Relaxed structures from a DFT study of atomic O adsorbed on bare Pd(111)

They can include metastable forms and reference structures, such as a clean host or a free molecule. Learned potentials proposed many of the starting structures, and made any amorphous part.

A slab (OPd64), relaxed in rev-vdW-DF2 with the first 32 atoms held:
65
Lattice="11.0752 0 0 -5.5376 9.5914 0 0 0 24.156" pbc="T T F"
Pd 0 1.599 5.033
Pd 2.769 1.599 5.033
Pd 5.539 1.599 5.033
Pd 8.308 1.599 5.033
Pd -1.384 3.997 5.033
Pd 1.384 3.997 5.033
Pd 4.154 3.997 5.033
Pd 6.923 3.997 5.033
Pd -2.769 6.395 5.033
Pd 0 6.395 5.033
Pd 2.769 6.395 5.033
Pd 5.539 6.395 5.033
Pd -4.154 8.793 5.033
Pd -1.384 8.793 5.033
Pd 1.384 8.793 5.033
Pd 4.154 8.793 5.033
Pd 1.384 0.799 7.293
Pd 4.154 0.799 7.293
Pd 6.923 0.799 7.293
Pd 9.692 0.799 7.293
Pd 0 3.198 7.293
Pd 2.769 3.198 7.293
Pd 5.539 3.198 7.293
Pd 8.308 3.198 7.293
Pd -1.384 5.595 7.293
Pd 1.384 5.595 7.293
Pd 4.154 5.595 7.293
Pd 6.923 5.595 7.293
Pd -2.769 7.994 7.293
Pd 0 7.994 7.293
Pd 2.769 7.994 7.293
Pd 5.539 7.994 7.293
Pd 2.768 0.002 9.539
Pd 8.304 0 9.536
Pd -1.386 2.399 9.536
Pd 1.38 2.398 9.537
Pd 4.152 2.399 9.534
Pd 6.921 2.399 9.535
Pd -0.004 4.798 9.536
Pd 2.766 4.798 9.537
Pd 5.536 4.797 9.534
Pd -1.389 7.197 9.542
Pd 1.381 7.195 9.536
Pd 4.15 7.197 9.537
Pd 6.92 7.194 9.54
Pd -2.771 4.814 9.569
Pd -5.526 9.585 9.573
Pd -0.017 9.584 9.569
Pd -0.009 1.609 11.814
Pd 2.77 1.636 11.793
Pd 5.552 1.609 11.803
Pd 8.311 1.595 11.808
Pd -1.377 3.981 11.808
Pd 1.383 3.998 11.803
Pd 4.153 3.996 11.802
Pd 6.92 3.979 11.803
Pd 0.03 6.377 11.797
Pd 2.766 6.394 11.803
Pd 5.505 6.375 11.793
Pd 1.401 8.794 11.808
Pd 4.139 8.795 11.814
Pd -2.772 6.323 11.861
Pd -4.209 8.824 11.851
Pd -1.324 8.829 11.862
O -2.773 7.994 12.942

A slab (OPd64), relaxed in vdW-DF2 with the first 32 atoms held:
65
Lattice="11.5682 0 0 -5.7841 10.0183 0 0 0 25.2312" pbc="T T F"
Pd 0 1.671 5.256
Pd 2.892 1.671 5.256
Pd 5.785 1.671 5.256
Pd 8.677 1.671 5.256
Pd -1.446 4.175 5.256
Pd 1.445 4.175 5.256
Pd 4.339 4.175 5.256
Pd 7.231 4.175 5.256
Pd -2.892 6.68 5.256
Pd 0 6.68 5.256
Pd 2.892 6.68 5.256
Pd 5.785 6.68 5.256
Pd -4.339 9.184 5.256
Pd -1.446 9.184 5.256
Pd 1.445 9.184 5.256
Pd 4.339 9.184 5.256
Pd 1.445 0.835 7.618
Pd 4.339 0.835 7.618
Pd 7.231 0.835 7.618
Pd 10.123 0.835 7.618
Pd 0 3.34 7.618
Pd 2.892 3.34 7.618
Pd 5.785 3.34 7.618
Pd 8.677 3.34 7.618
Pd -1.446 5.844 7.618
Pd 1.445 5.844 7.618
Pd 4.339 5.844 7.618
Pd 7.231 5.844 7.618
Pd -2.892 8.349 7.618
Pd 0 8.349 7.618
Pd 2.892 8.349 7.618
Pd 5.785 8.349 7.618
Pd -1.446 2.506 9.959
Pd 1.443 2.503 9.957
Pd 4.338 2.503 9.956
Pd 7.229 2.505 9.956
Pd -2.892 5.024 9.991
Pd -0.003 5.012 9.956
Pd 2.891 5.01 9.957
Pd 5.785 5.01 9.956
Pd -4.336 7.515 9.965
Pd -1.452 7.518 9.967
Pd 1.443 7.515 9.956
Pd 4.338 7.517 9.957
Pd -5.775 10.013 9.995
Pd -2.893 10.017 9.964
Pd -0.013 10.011 9.991
Pd 2.891 10.017 9.959
Pd -0.011 1.679 12.341
Pd 2.894 1.711 12.314
Pd 5.808 1.68 12.326
Pd 8.685 1.664 12.333
Pd 7.233 4.15 12.326
Pd -1.437 4.153 12.332
Pd 1.448 4.175 12.325
Pd 4.342 4.171 12.323
Pd 0.038 6.657 12.322
Pd 2.892 6.676 12.325
Pd 5.748 6.657 12.314
Pd 1.469 9.186 12.332
Pd 4.323 9.189 12.341
Pd -2.89 6.567 12.401
Pd -4.427 9.234 12.392
Pd -1.348 9.237 12.402
O -2.896 8.35 13.384

A slab (OPd64), relaxed in RPBE with the first 32 atoms held:
65
Lattice="11.2557 0 0 -5.6278 9.7477 0 0 0 24.5496" pbc="T T F"
Pd 0 1.625 5.114
Pd 2.814 1.625 5.114
Pd 5.629 1.625 5.114
Pd 8.443 1.625 5.114
Pd -1.406 4.062 5.114
Pd 1.407 4.062 5.114
Pd 4.221 4.062 5.114
Pd 7.036 4.062 5.114
Pd -2.814 6.5 5.114
Pd 0 6.5 5.114
Pd 2.814 6.5 5.114
Pd 5.629 6.5 5.114
Pd -4.221 8.936 5.114
Pd -1.407 8.936 5.114
Pd 1.407 8.936 5.114
Pd 4.221 8.936 5.114
Pd 1.407 0.812 7.412
Pd 4.221 0.812 7.412
Pd 7.035 0.812 7.412
Pd 9.85 0.812 7.412
Pd 0 3.25 7.412
Pd 2.814 3.25 7.412
Pd 5.629 3.25 7.412
Pd 8.443 3.25 7.412
Pd -1.407 5.686 7.412
Pd 1.406 5.686 7.412
Pd 4.221 5.686 7.412
Pd 7.035 5.686 7.412
Pd -2.814 8.124 7.412
Pd 0 8.124 7.412
Pd 2.814 8.124 7.412
Pd 5.629 8.124 7.412
Pd 2.812 0.003 9.688
Pd 8.439 0 9.689
Pd -1.409 2.439 9.689
Pd 1.402 2.438 9.688
Pd 4.219 2.439 9.685
Pd 7.032 2.438 9.688
Pd -2.817 4.895 9.727
Pd -0.005 4.876 9.687
Pd 2.811 4.876 9.688
Pd 5.626 4.875 9.685
Pd -1.411 7.314 9.691
Pd 1.403 7.313 9.687
Pd 4.217 7.315 9.688
Pd 7.032 7.311 9.689
Pd -5.614 9.74 9.73
Pd -0.02 9.739 9.727
Pd -0.01 1.633 12
Pd 5.641 1.633 11.988
Pd 8.445 1.622 11.993
Pd 2.813 1.669 11.976
Pd -1.403 4.049 11.993
Pd 7.033 4.047 11.988
Pd 1.404 4.064 11.988
Pd 4.22 4.061 11.986
Pd 0.034 6.479 11.981
Pd 2.81 6.5 11.988
Pd 5.588 6.477 11.976
Pd 1.42 8.938 11.993
Pd 4.207 8.94 12
Pd -4.274 8.965 12.047
Pd -2.818 6.434 12.056
Pd -1.353 8.97 12.057
O -2.821 8.126 13.139
